Relaxed point defects in SnZrO3 (R-3)

Each is one defect in a periodic cell, named by the atoms that it adds and removes. Nearby atoms may have rearranged, and its site needn't be the most stable one. Unless it was free, the lattice is the bulk crystal's, which may come from another functional.

One O vacancy (O35Sn12Zr12, charge +2), loosely relaxed in r2SCAN+rVV10:
59
Lattice="-2.7123 -7.8297 6.7608 -8.1369 1.5659 6.7608 -8.1369 -1.5659 -6.7608" pbc="T T T"
Sn -8.695 -1.519 -4.333
Sn -8.165 -4.564 -2.259
O -12.542 -3.224 -1.241
O -9.949 -4.767 -1.06
O -7.213 -3.067 -1.099
O -9.894 -1.668 -1.093
O -4.531 -1.59 -1.097
Zr -13.428 -1.759 -0.317
Zr -10.855 -6.334 0.046
Zr -5.438 -3.131 0.01
Zr -2.755 -1.572 -0.044
Zr -8.114 -1.55 0.041
Zr -10.747 -3.212 0.064
O -9 -6.402 1.037
O -11.828 -1.605 0.97
O -11.675 -4.733 1.123
O -6.291 -4.747 1.055
O -9.025 -3.113 1.141
O -3.652 -3.103 1.091
O -14.393 -3.003 1.065
O -6.339 -1.601 1.12
O -9.004 0.008 1.094
O -11.867 -7.765 1.177
O -1.039 -1.58 1.217
O -3.537 0.002 1.153
Sn -10.894 0.003 2.125
Sn -8.097 -4.796 2.201
Sn -13.548 -4.676 2.205
Sn -5.414 0.006 2.22
Sn -8.16 -7.819 4.547
Sn -5.477 -3.29 4.511
Sn -13.458 -7.856 4.591
Sn -10.79 -3.077 4.559
O -15.279 -4.679 5.475
O -15.416 -7.84 5.563
O -10.004 -7.831 5.65
O -12.601 -6.242 5.64
O -7.243 -6.186 5.647
O -12.677 -3.103 5.641
O -4.606 -7.821 5.668
O -4.462 -4.795 5.654
O -9.932 -4.697 5.691
O -7.274 -3.042 5.716
O -9.855 -1.48 5.694
O -18.074 -6.368 5.769
O -7.223 0.098 5.818
Zr -16.157 -6.103 6.464
Zr -5.492 -6.259 6.744
Zr -13.457 -4.667 6.731
Zr -10.794 -6.265 6.78
Zr -8.144 -4.629 6.77
Zr -8.13 -1.496 6.897
O -14.54 -6.241 7.722
O -6.349 -4.703 7.849
O -9.031 -6.213 7.865
O -11.773 -4.744 7.87
O -8.972 -3.09 7.931
Sn -10.861 -3.107 8.988
Sn -10.913 -6.287 11.331

One Zr vacancy (O36Sn12Zr11, charge -4), loosely relaxed in r2SCAN+rVV10:
59
Lattice="-2.7123 -7.8297 6.7608 -8.1369 1.5659 6.7608 -8.1369 -1.5659 -6.7608" pbc="T T T"
Sn -8.122 -1.566 -4.585
Sn -8.111 -4.785 -2.267
O -7.195 -3.283 -1.295
O -10.113 -1.518 -1.297
O -9.962 -4.668 -1.135
O -12.591 -3.143 -1.065
O -4.542 -1.594 -1.104
Zr -10.833 -6.149 -0.009
Zr -5.767 -2.973 -0.005
Zr -10.497 -2.931 -0.008
Zr -13.461 -1.62 -0.038
Zr -2.817 -1.626 0
O -11.751 -7.745 1.104
O -9.081 -6.331 1.123
O -6.279 -4.702 1.115
O -11.697 -4.643 1.059
O -14.488 -3.076 1.109
O -3.683 -3.127 1.061
O -11.743 -1.604 1.105
O -0.958 -1.602 1.095
O -14.398 -0.041 1.099
O -3.523 0.003 1.137
O -9.039 -3.29 1.238
O -6.187 -1.518 1.244
O -9.146 0.068 1.262
Sn -13.504 -4.683 2.155
Sn -8.094 -4.754 2.259
Sn -10.894 0.025 2.261
Sn -5.402 0.031 2.265
Sn -13.612 -7.763 4.5
Sn -8.096 -7.796 4.49
Sn -10.908 -3.157 4.612
Sn -5.406 -3.114 4.602
O -9.847 -7.675 5.477
O -15.463 -7.82 5.644
O -15.322 -4.797 5.648
O -4.578 -7.835 5.683
O -18.063 -6.206 5.685
O -12.633 -6.226 5.652
O -7.168 -6.204 5.664
O -4.485 -4.754 5.652
O -9.979 -4.737 5.698
O -12.718 -3.071 5.686
O -7.293 -3.127 5.673
O -9.91 -1.522 5.664
O -7.193 -0.055 5.675
Zr -13.479 -4.651 6.744
Zr -8.232 -4.744 6.72
Zr -10.88 -6.632 6.772
Zr -16.252 -6.261 6.797
Zr -5.415 -6.258 6.8
Zr -8.144 -1.562 6.792
O -11.742 -4.785 7.831
O -6.362 -4.707 7.836
O -14.496 -6.179 7.881
O -9.068 -6.244 7.875
O -9.002 -3.137 7.865
Sn -10.92 -3.165 8.897
Sn -10.848 -6.251 11.378

One Zr vacancy (O36Sn12Zr11, charge -3, atomic moments summing to 0.8 μB), loosely relaxed in r2SCAN+rVV10:
59
Lattice="-2.7123 -7.8297 6.7608 -8.1369 1.5659 6.7608 -8.1369 -1.5659 -6.7608" pbc="T T T"
Sn -8.111 -1.568 -4.588
Sn -8.115 -4.788 -2.26
O -7.203 -3.281 -1.29
O -10.109 -1.506 -1.283
O -9.953 -4.666 -1.125
O -12.577 -3.139 -1.065
O -4.539 -1.587 -1.109
Zr -10.838 -6.15 -0.004
Zr -5.769 -2.965 0.001
Zr -10.486 -2.929 0.003
Zr -13.466 -1.626 -0.038
Zr -2.814 -1.621 0.014
O -11.745 -7.752 1.108
O -9.08 -6.34 1.125
O -6.281 -4.707 1.113
O -11.7 -4.641 1.064
O -14.484 -3.085 1.11
O -3.68 -3.132 1.06
O -11.743 -1.597 1.115
O -0.954 -1.604 1.1
O -14.393 -0.042 1.097
O -3.523 0.009 1.138
O -9.038 -3.307 1.266
O -6.186 -1.514 1.252
O -9.16 0.074 1.267
Sn -13.508 -4.692 2.144
Sn -8.083 -4.785 2.244
Sn -10.92 0.044 2.234
Sn -5.397 0.038 2.257
Sn -13.619 -7.761 4.507
Sn -8.072 -7.79 4.522
Sn -10.918 -3.146 4.629
Sn -5.406 -3.111 4.61
O -9.837 -7.673 5.461
O -15.456 -7.823 5.642
O -12.635 -6.228 5.645
O -15.324 -4.796 5.644
O -4.577 -7.837 5.683
O -18.07 -6.206 5.676
O -7.162 -6.204 5.657
O -9.985 -4.733 5.686
O -4.485 -4.749 5.655
O -12.726 -3.062 5.691
O -7.293 -3.129 5.672
O -9.913 -1.516 5.658
O -7.193 -0.048 5.675
Zr -13.482 -4.654 6.739
Zr -8.235 -4.741 6.72
Zr -10.878 -6.634 6.767
Zr -16.265 -6.266 6.779
Zr -5.406 -6.257 6.801
Zr -8.141 -1.561 6.784
O -11.74 -4.795 7.827
O -6.367 -4.71 7.837
O -14.504 -6.178 7.875
O -9.07 -6.246 7.867
O -9.006 -3.136 7.858
Sn -10.914 -3.17 8.881
Sn -10.856 -6.252 11.376

One interstitial O atom (O37Sn12Zr12, charge -2), loosely relaxed in r2SCAN+rVV10:
61
Lattice="-2.7123 -7.8297 6.7608 -8.1369 1.5659 6.7608 -8.1369 -1.5659 -6.7608" pbc="T T T"
Sn -8.152 -1.635 -4.563
Sn -8.29 -4.661 -2.187
O -4.563 -1.545 -1.205
O -10.061 -4.691 -1.052
O -7.264 -3.133 -1.118
O -9.965 -1.679 -1.064
O -12.654 -3.126 -0.998
Zr -2.732 -1.492 -0.18
Zr -5.433 -3.112 -0.101
Zr -13.606 -1.564 0.007
Zr -8.19 -1.626 0.008
Zr -10.881 -6.25 0.116
Zr -10.914 -3.184 0.19
O -3.665 -3.017 0.947
O -6.245 -4.709 1.016
O -11.771 -7.844 1.148
O -9.022 -6.304 1.107
O -6.364 -1.629 1.069
O -1.026 -1.625 1.099
O -11.794 -1.546 1.132
O -9.018 -0.052 1.092
O -14.425 0.035 1.11
O -3.615 -0.009 1.072
O -11.553 -4.736 1.245
O -9.043 -3.128 1.164
O -14.556 -2.916 1.165
Sn -8.053 -4.731 2.194
Sn -5.45 -0.023 2.165
Sn -10.865 0.07 2.185
Sn -14.346 -4.663 2.391
Sn -13.595 -7.951 4.548
Sn -8.211 -7.671 4.544
Sn -5.417 -3.131 4.625
Sn -10.654 -3.149 4.734
O -9.774 -5.209 5.405
O -9.774 -1.105 5.378
O -10.032 -7.962 5.628
O -15.445 -7.829 5.625
O -4.575 -7.693 5.63
O -12.684 -6.302 5.58
O -15.414 -4.732 5.592
O -12.716 -3.123 5.571
O -18.085 -6.212 5.667
O -7.205 -6.179 5.701
O -7.246 -3.125 5.699
O -7.228 -0.033 5.691
O -4.52 -4.683 5.762
Zr -13.581 -4.705 6.62
Zr -16.301 -6.258 6.723
Zr -10.872 -6.343 6.659
O -9.828 -3.142 6.742
Zr -5.468 -6.222 6.837
Zr -8.228 -4.655 6.805
Zr -8.23 -1.597 6.797
O -11.826 -4.811 7.719
O -14.497 -6.191 7.795
O -9.137 -6.225 7.875
O -6.42 -4.854 7.953
O -8.2 -3.123 8.384
Sn -10.797 -3.127 8.655
Sn -10.868 -6.275 11.335

One interstitial Zr atom (O36Sn12Zr13, charge +4), loosely relaxed in r2SCAN+rVV10:
61
Lattice="-2.7123 -7.8297 6.7608 -8.1369 1.5659 6.7608 -8.1369 -1.5659 -6.7608" pbc="T T T"
Sn -8.163 -1.636 -4.429
Sn -8.099 -4.768 -2.192
O -9.983 -4.777 -1.132
O -12.694 -3.08 -1.117
O -9.907 -1.578 -1.123
O -7.329 -3.167 -0.953
O -4.531 -1.591 -1.031
O -9.919 -7.79 -0.921
Zr -10.855 -3.158 -0.373
Zr -5.516 -3.094 0.026
Zr -2.706 -1.465 0.015
Zr -8.183 -1.575 0.125
Zr -10.809 -6.274 0.179
Zr -13.539 -1.577 0.153
O -3.514 -3.323 0.824
O -0.956 -1.65 1.149
O -9.001 -6.275 1.215
O -6.196 -4.729 1.166
O -14.523 -3.134 1.168
O -6.398 -1.644 1.187
O -9.007 0.044 1.166
O -3.567 -0.008 1.179
O -11.764 -7.755 1.261
O -11.572 -4.543 1.277
O -9.261 -3.064 1.255
O -11.695 -1.803 1.265
O -14.373 -0.045 1.265
Sn -7.946 -4.81 2.322
Sn -13.708 -4.741 2.301
Sn -5.462 0.061 2.266
Sn -10.8 0.154 2.314
Sn -10.822 -3.137 2.715
Sn -13.63 -7.775 4.568
Sn -8.131 -7.843 4.595
Sn -5.437 -3.204 4.585
O -9.871 -4.852 5.523
O -12.86 -3.11 5.556
O -9.859 -1.387 5.559
O -10.004 -7.912 5.727
O -4.538 -7.762 5.746
O -12.647 -6.247 5.69
O -7.133 -6.235 5.693
O -15.385 -4.811 5.697
O -7.256 -3.12 5.685
O -7.151 0.024 5.757
O -15.346 -7.865 5.872
O -4.473 -4.643 5.882
Zr -10.859 -3.114 5.934
Zr -10.829 -6.338 6.724
Zr -8.088 -4.756 6.696
Zr -13.629 -4.729 6.709
Zr -8.087 -1.498 6.74
Zr -16.283 -6.309 6.915
Zr -5.384 -6.229 6.904
O -11.639 -4.505 7.56
O -9.27 -3.131 7.553
O -9.086 -6.19 7.857
O -14.443 -6.147 7.982
O -6.445 -4.732 7.956
Sn -10.839 -3.149 9.069
Sn -10.812 -6.202 11.413

One interstitial Sn atom (O36Sn13Zr12, charge +4), loosely relaxed in r2SCAN+rVV10:
61
Lattice="-2.7123 -7.8297 6.7608 -8.1369 1.5659 6.7608 -8.1369 -1.5659 -6.7608" pbc="T T T"
Sn -8.096 -1.558 -4.519
Sn -8.003 -4.738 -2.276
O -9.956 -4.779 -1.284
O -12.724 -3.113 -1.281
O -9.903 -1.571 -1.286
O -7.29 -3.157 -0.99
O -4.545 -1.591 -0.998
Zr -10.868 -3.162 -0.608
Zr -10.824 -6.304 -0.008
Zr -13.589 -1.59 -0.035
Zr -8.178 -1.553 -0.022
Zr -5.495 -3.076 0.113
Zr -2.759 -1.488 0.121
O -3.627 -3.173 1.038
O -11.754 -7.735 1.144
O -9.033 -6.311 1.06
O -6.27 -4.747 1.141
O -11.578 -4.541 1.111
O -14.484 -3.126 1.089
O -9.284 -3.078 1.107
O -11.704 -1.806 1.101
O -0.942 -1.6 1.144
O -14.354 -0.049 1.112
O -9.08 -0.001 1.089
O -6.461 -1.614 1.163
O -3.593 0.039 1.19
Sn -8.037 -4.876 2.223
Sn -13.696 -4.719 2.227
Sn -10.869 0.132 2.22
Sn -5.495 0.048 2.27
Sn -10.846 -3.137 2.418
Sn -13.586 -7.7 4.455
Sn -5.579 -3.253 4.504
Sn -8.119 -7.828 4.612
Sn -10.885 -3.105 5.214
O -12.631 -6.201 5.64
O -15.333 -4.804 5.611
O -9.923 -4.792 5.557
O -12.825 -3.08 5.56
O -9.929 -1.431 5.603
O -15.339 -7.884 5.715
O -10.01 -7.848 5.696
O -4.607 -7.806 5.731
O -18.077 -6.26 5.688
O -7.192 -6.195 5.702
O -7.357 -3.125 5.671
O -7.227 -0.035 5.697
O -4.523 -4.648 5.779
Zr -16.281 -6.317 6.733
Zr -13.599 -4.724 6.732
Zr -10.88 -6.306 6.794
Zr -5.416 -6.235 6.828
Zr -8.136 -4.711 6.786
Zr -8.143 -1.545 6.82
O -11.745 -4.639 7.715
O -9.121 -3.127 7.771
O -14.491 -6.184 7.892
O -9.113 -6.205 7.874
O -6.422 -4.714 7.938
Sn -10.878 -3.162 9.011
Sn -10.923 -6.282 11.34

One interstitial Sn atom (O36Sn13Zr12, charge +2), loosely relaxed in r2SCAN+rVV10:
61
Lattice="-2.7123 -7.8297 6.7608 -8.1369 1.5659 6.7608 -8.1369 -1.5659 -6.7608" pbc="T T T"
Sn -8.239 -1.544 -4.582
Sn -8.084 -4.712 -2.143
O -12.552 -3.193 -1.235
O -9.946 -4.722 -1.069
O -7.199 -3.118 -1.013
O -9.951 -1.599 -1.009
O -4.511 -1.65 -1.039
Zr -13.523 -1.601 -0.512
Zr -10.821 -6.326 -0.06
Zr -10.82 -3.185 0.039
Zr -8.12 -1.585 0.042
Zr -2.718 -1.608 0.003
Zr -5.422 -3.156 0.136
O -11.78 -7.812 1.079
O -9.061 -6.392 1.109
O -11.703 -4.772 1.077
O -9.084 -3.107 1.148
O -14.37 -2.953 1.083
O -11.943 -1.658 1.098
O -0.892 -1.591 1.086
O -14.278 -0.198 1.093
O -8.95 0.01 1.149
O -3.534 -0.024 1.112
O -6.284 -4.753 1.165
O -3.599 -3.116 1.159
O -6.351 -1.597 1.166
Sn -13.505 -4.858 2.172
Sn -8.156 -4.764 2.236
Sn -10.737 0.044 2.209
Sn -5.38 0.018 2.221
Sn -13.542 -1.602 2.618
Sn -13.399 -7.806 4.538
Sn -5.42 -3.262 4.48
Sn -8.146 -7.882 4.602
Sn -10.857 -3.141 4.601
O -15.334 -7.79 5.529
O -7.249 -0.072 5.516
O -4.589 -7.882 5.624
O -7.209 -6.244 5.639
O -4.453 -4.823 5.598
O -9.997 -7.853 5.681
O -18.019 -6.345 5.709
O -12.579 -6.216 5.678
O -15.329 -4.774 5.704
O -9.903 -4.723 5.681
O -12.705 -3.124 5.719
O -7.196 -3.108 5.703
O -9.889 -1.568 5.696
Zr -5.425 -6.319 6.713
Zr -8.107 -4.696 6.735
Zr -16.223 -6.296 6.795
Zr -10.8 -6.257 6.797
Zr -13.52 -4.705 6.782
Zr -8.118 -1.569 6.781
O -6.311 -4.78 7.834
O -14.44 -6.28 7.874
O -9.01 -6.216 7.868
O -11.745 -4.747 7.894
O -8.907 -3.127 7.886
Sn -10.778 -3.159 9
Sn -10.915 -6.235 11.253

One interstitial Sn atom (O36Sn13Zr12, charge +3, atomic moments summing to 0.8 μB), loosely relaxed in r2SCAN+rVV10:
61
Lattice="-2.7123 -7.8297 6.7608 -8.1369 1.5659 6.7608 -8.1369 -1.5659 -6.7608" pbc="T T T"
Sn -8.07 -1.533 -4.51
Sn -7.957 -4.741 -2.284
O -9.949 -4.79 -1.349
O -12.725 -3.118 -1.32
O -9.897 -1.559 -1.332
O -7.286 -3.14 -1.017
O -4.546 -1.573 -0.966
Zr -10.853 -3.164 -0.658
Zr -10.825 -6.303 -0.067
Zr -13.573 -1.603 -0.056
Zr -8.179 -1.549 -0.036
Zr -5.501 -3.088 0.109
Zr -2.751 -1.49 0.144
O -9.049 -6.31 1.033
O -11.59 -4.554 1.007
O -9.273 -3.11 1.002
O -11.685 -1.803 1.02
O -11.733 -7.715 1.142
O -3.634 -3.178 1.053
O -14.454 -3.112 1.094
O -14.344 -0.062 1.106
O -9.087 -0.019 1.081
O -6.3 -4.747 1.167
O -6.486 -1.616 1.171
O -0.934 -1.582 1.205
O -3.595 0.049 1.232
Sn -8.087 -4.86 2.204
Sn -13.634 -4.698 2.206
Sn -10.877 0.091 2.197
Sn -5.512 0.026 2.29
Sn -10.83 -3.165 2.373
Sn -13.586 -7.675 4.454
Sn -5.61 -3.268 4.511
Sn -8.105 -7.808 4.633
Sn -10.886 -3.081 5.279
O -9.865 -4.872 5.602
O -15.344 -4.819 5.61
O -12.947 -3.079 5.598
O -15.349 -7.876 5.688
O -9.996 -7.845 5.696
O -18.082 -6.289 5.665
O -12.633 -6.197 5.657
O -7.184 -6.2 5.741
O -7.355 -3.12 5.711
O -9.869 -1.318 5.655
O -7.223 -0.034 5.7
O -4.608 -7.79 5.769
O -4.538 -4.679 5.751
Zr -16.286 -6.324 6.729
Zr -13.608 -4.714 6.742
Zr -10.865 -6.293 6.794
Zr -8.148 -4.712 6.812
Zr -8.151 -1.525 6.847
Zr -5.423 -6.233 6.877
O -11.755 -4.643 7.731
O -9.13 -3.118 7.793
O -14.51 -6.204 7.893
O -9.116 -6.209 7.926
O -6.403 -4.696 7.962
Sn -10.889 -3.167 9.025
Sn -10.955 -6.318 11.351

One interstitial Sn atom (O36Sn13Zr12, charge +1, atomic moments summing to 0.6 μB), loosely relaxed in r2SCAN+rVV10:
61
Lattice="-2.7123 -7.8297 6.7608 -8.1369 1.5659 6.7608 -8.1369 -1.5659 -6.7608" pbc="T T T"
Sn -8.249 -1.583 -4.539
Sn -8.082 -4.719 -2.184
O -12.56 -3.193 -1.239
O -9.963 -4.731 -1.073
O -9.93 -1.615 -1.058
O -7.186 -3.133 -1.023
O -4.512 -1.64 -1.022
Zr -13.511 -1.599 -0.437
Zr -10.818 -6.315 -0.051
Zr -10.828 -3.177 0.027
Zr -8.129 -1.593 0.024
Zr -2.711 -1.607 0.009
Zr -5.423 -3.163 0.136
O -11.917 -1.667 1.041
O -11.768 -7.82 1.084
O -9.051 -6.375 1.108
O -11.708 -4.763 1.083
O -9.074 -3.117 1.132
O -14.372 -2.983 1.051
O -0.892 -1.614 1.096
O -14.281 -0.177 1.093
O -8.96 -0.009 1.107
O -3.534 -0.026 1.125
O -6.277 -4.758 1.167
O -3.599 -3.117 1.161
O -6.356 -1.607 1.162
Sn -13.534 -4.779 2.156
Sn -8.153 -4.759 2.235
Sn -5.392 0.009 2.222
Sn -10.785 0.025 2.254
Sn -13.585 -1.456 2.786
Sn -13.415 -7.807 4.519
Sn -5.407 -3.257 4.478
Sn -8.127 -7.882 4.604
Sn -10.851 -3.135 4.593
O -15.341 -7.791 5.531
O -7.247 -0.07 5.534
O -4.585 -7.879 5.641
O -7.197 -6.26 5.647
O -4.459 -4.82 5.608
O -9.975 -7.857 5.669
O -18.023 -6.332 5.708
O -12.578 -6.219 5.667
O -15.313 -4.776 5.694
O -9.902 -4.74 5.67
O -12.696 -3.122 5.715
O -7.208 -3.122 5.672
O -9.895 -1.562 5.694
Zr -8.111 -4.704 6.716
Zr -16.228 -6.292 6.785
Zr -10.806 -6.281 6.798
Zr -5.408 -6.311 6.751
Zr -13.516 -4.716 6.778
Zr -8.1 -1.576 6.772
O -6.314 -4.755 7.824
O -14.449 -6.275 7.876
O -9.008 -6.222 7.863
O -11.737 -4.749 7.882
O -8.909 -3.138 7.873
Sn -10.774 -3.166 8.995
Sn -10.91 -6.248 11.255

O in place of one Zr atom (O37Sn12Zr11, charge -2), loosely relaxed in r2SCAN+rVV10:
60
Lattice="-2.7123 -7.8297 6.7608 -8.1369 1.5659 6.7608 -8.1369 -1.5659 -6.7608" pbc="T T T"
Sn -8.037 -1.575 -4.627
Sn -8.093 -4.756 -2.236
O -9.915 -1.573 -1.462
O -7.202 -3.281 -1.185
O -12.459 -3.122 -1.066
O -4.528 -1.597 -1.057
O -9.876 -4.632 -1.015
O -9.328 -1.148 -0.152
Zr -13.446 -1.661 -0.094
Zr -10.816 -6.152 0.024
Zr -5.754 -2.977 0.076
Zr -2.771 -1.594 0.101
Zr -10.387 -2.964 0.202
O -11.738 -7.754 1.117
O -9.042 -6.418 1.137
O -6.209 -4.785 1.137
O -11.663 -4.624 1.101
O -3.661 -3.154 1.068
O -14.462 -3.087 1.073
O -11.739 -1.573 1.138
O -0.902 -1.614 1.102
O -14.332 -0.049 1.054
O -6.266 -1.454 1.215
O -3.529 0.034 1.164
O -9.043 -3.499 1.529
O -9.205 0.221 1.904
Sn -13.545 -4.707 2.1
Sn -5.434 0.094 2.248
Sn -7.975 -5.027 2.317
Sn -11.164 0.068 2.306
Sn -13.639 -7.697 4.405
Sn -10.955 -2.886 4.528
Sn -8.01 -7.842 4.602
Sn -5.336 -3.101 4.621
O -9.863 -4.439 5.32
O -9.812 -7.58 5.4
O -15.373 -7.845 5.614
O -7.144 -6.244 5.615
O -15.253 -4.818 5.61
O -7.236 -3.129 5.638
O -9.896 -1.409 5.628
O -7.155 -0.06 5.643
O -4.599 -7.83 5.69
O -12.631 -6.407 5.721
O -18.044 -6.173 5.67
O -4.448 -4.737 5.675
O -12.707 -3.064 5.673
Zr -8.359 -4.778 6.555
Zr -16.245 -6.281 6.704
Zr -13.402 -4.682 6.69
Zr -8.113 -1.592 6.723
Zr -5.411 -6.224 6.82
Zr -11.017 -6.998 6.947
O -11.621 -4.923 7.665
O -9.152 -6.283 7.761
O -6.425 -4.704 7.78
O -9.023 -3.171 7.761
O -14.495 -6.175 7.889
Sn -10.879 -3.269 8.816
Sn -10.879 -6.242 11.37

O in place of one Zr atom (O37Sn12Zr11, charge -4), loosely relaxed in r2SCAN+rVV10:
60
Lattice="-2.7123 -7.8297 6.7608 -8.1369 1.5659 6.7608 -8.1369 -1.5659 -6.7608" pbc="T T T"
Sn -8.104 -1.537 -4.588
Sn -8.094 -4.822 -2.373
O -7.005 -3.244 -1.715
O -10.212 -1.506 -1.432
O -9.934 -4.648 -1.146
O -12.568 -3.143 -1.102
O -4.598 -1.594 -1.042
Zr -10.42 -2.887 -0.087
Zr -13.438 -1.626 -0.075
Zr -10.849 -6.123 -0.03
Zr -5.988 -2.941 -0.033
Zr -2.893 -1.646 0.077
O -8.331 -2.903 0.277
O -11.633 -4.586 1.042
O -11.7 -1.593 1.044
O -11.752 -7.701 1.095
O -9.078 -6.313 1.106
O -6.369 -4.698 1.101
O -14.474 -3.057 1.084
O -3.7 -3.133 1.14
O -0.963 -1.583 1.115
O -14.376 -0.036 1.073
O -3.522 0.037 1.181
O -9.186 0.064 1.24
O -6.157 -1.467 1.27
O -9.022 -3.218 1.597
Sn -13.471 -4.647 2.121
Sn -10.934 0.035 2.247
Sn -5.407 0.078 2.291
Sn -8.02 -4.971 2.365
Sn -13.65 -7.681 4.432
Sn -8.119 -7.836 4.534
Sn -5.429 -3.103 4.593
Sn -10.943 -3.115 4.655
O -9.873 -7.687 5.508
O -15.465 -7.799 5.611
O -15.315 -4.783 5.618
O -4.493 -4.736 5.645
O -4.605 -7.843 5.708
O -18.079 -6.196 5.671
O -12.642 -6.202 5.654
O -7.187 -6.209 5.682
O -9.989 -4.715 5.7
O -7.321 -3.102 5.66
O -9.947 -1.493 5.697
O -7.192 -0.042 5.666
O -12.742 -3.027 5.75
Zr -8.235 -4.718 6.722
Zr -13.48 -4.635 6.735
Zr -10.891 -6.618 6.79
Zr -16.266 -6.258 6.754
Zr -5.421 -6.258 6.803
Zr -8.162 -1.526 6.794
O -11.763 -4.787 7.848
O -6.353 -4.67 7.82
O -9.089 -6.207 7.887
O -14.531 -6.144 7.885
O -9.003 -3.116 7.865
Sn -10.918 -3.173 8.918
Sn -10.892 -6.254 11.381

O in place of one Zr atom (O37Sn12Zr11, charge -6), loosely relaxed in r2SCAN+rVV10:
60
Lattice="-2.7123 -7.8297 6.7608 -8.1369 1.5659 6.7608 -8.1369 -1.5659 -6.7608" pbc="T T T"
Sn -8.04 -1.708 -4.736
Sn -8.075 -4.728 -2.131
O -10.22 -1.671 -1.854
O -9.899 -7.603 -1.091
O -9.851 -4.547 -0.979
O -4.639 -1.622 -1.01
O -7.48 -3.152 -0.876
Zr -13.275 -1.814 -0.255
Zr -9.611 -2.493 -0.086
Zr -2.763 -1.632 -0.056
Zr -10.815 -6.009 0.071
Zr -5.745 -2.977 0.209
O -8.593 -0.896 0.312
O -11.447 -1.664 0.753
O -14.457 -3.142 0.907
O -14.316 -0.211 0.943
O -11.677 -7.925 0.991
O -3.628 -3.172 1.012
O -3.447 -0.006 1.082
O -9.099 -6.456 1.185
O -6.276 -4.753 1.22
O -12.008 -5.064 1.313
O -5.998 -1.539 1.517
O -9.121 -3.52 1.599
Sn -13.863 -4.857 2.132
Sn -11.237 -0.026 2.345
Sn -5.199 0.154 2.347
Sn -8.088 -5.018 2.414
Sn -13.58 -7.674 4.418
Sn -5.516 -3.393 4.405
Sn -11.123 -3 4.475
Sn -8.169 -7.811 4.555
O -4.755 -1.722 5.299
O -4.623 -7.899 5.538
O -15.424 -7.842 5.536
O -7.018 -6.265 5.484
O -10.042 -4.392 5.466
O -7.356 -3.312 5.502
O -9.94 -1.464 5.488
O -7.183 -0.127 5.499
O -4.398 -4.771 5.615
O -15.311 -4.794 5.681
O -12.931 -3.042 5.706
O -9.521 -6.942 5.793
O -12.637 -6.399 5.932
Zr -8.445 -5.013 6.469
Zr -8.089 -1.69 6.536
Zr -16.335 -6.348 6.71
Zr -5.336 -6.242 6.73
Zr -13.501 -4.685 6.817
Zr -11.027 -6.81 7.254
O -6.534 -4.875 7.702
O -8.954 -3.218 7.697
O -9.056 -0.161 7.735
O -11.715 -4.726 7.823
O -14.601 -6.156 7.933
O -9.164 -6.149 8.143
Sn -10.738 -3.161 8.832
O -12.017 -7.196 9.084
Sn -10.865 -6.275 11.22

O in place of one Zr atom (O37Sn12Zr11, charge -3, atomic moments summing to 0.8 μB), loosely relaxed in r2SCAN+rVV10:
60
Lattice="-2.7123 -7.8297 6.7608 -8.1369 1.5659 6.7608 -8.1369 -1.5659 -6.7608" pbc="T T T"
Sn -8.07 -1.573 -4.608
Sn -8.096 -4.77 -2.236
O -9.948 -1.548 -1.477
O -7.186 -3.3 -1.205
O -12.473 -3.113 -1.065
O -4.522 -1.606 -1.068
O -9.889 -4.625 -1.034
O -9.361 -1.12 -0.157
Zr -13.448 -1.651 -0.069
Zr -10.811 -6.146 0.019
Zr -5.729 -2.987 0.056
Zr -2.767 -1.601 0.052
Zr -10.411 -2.948 0.177
O -3.645 -3.152 1.05
O -11.743 -7.743 1.112
O -9.052 -6.396 1.146
O -6.201 -4.77 1.128
O -11.677 -4.619 1.088
O -14.467 -3.087 1.085
O -11.741 -1.582 1.135
O -0.906 -1.614 1.089
O -14.353 -0.049 1.072
O -3.505 0.026 1.146
O -6.211 -1.49 1.241
O -9.066 -3.467 1.492
O -9.147 0.195 1.891
Sn -13.544 -4.712 2.117
Sn -5.414 0.081 2.231
Sn -7.987 -4.959 2.322
Sn -11.108 0.059 2.346
Sn -13.677 -7.671 4.41
Sn -10.936 -2.949 4.508
Sn -8.069 -7.847 4.572
Sn -5.339 -3.091 4.601
O -9.861 -4.487 5.367
O -9.825 -7.616 5.468
O -15.404 -7.838 5.625
O -7.152 -6.248 5.622
O -15.262 -4.828 5.616
O -7.225 -3.133 5.65
O -9.881 -1.431 5.617
O -7.152 -0.067 5.649
O -4.576 -7.827 5.675
O -12.648 -6.39 5.709
O -18.035 -6.167 5.683
O -4.444 -4.732 5.661
O -12.7 -3.072 5.673
Zr -8.34 -4.79 6.576
Zr -13.416 -4.672 6.696
Zr -8.119 -1.598 6.728
Zr -16.241 -6.274 6.754
Zr -5.41 -6.227 6.796
Zr -11.03 -6.968 6.942
O -11.637 -4.915 7.678
O -9.148 -6.279 7.785
O -6.41 -4.71 7.782
O -9.011 -3.173 7.778
O -14.485 -6.171 7.893
Sn -10.882 -3.261 8.811
Sn -10.846 -6.241 11.358
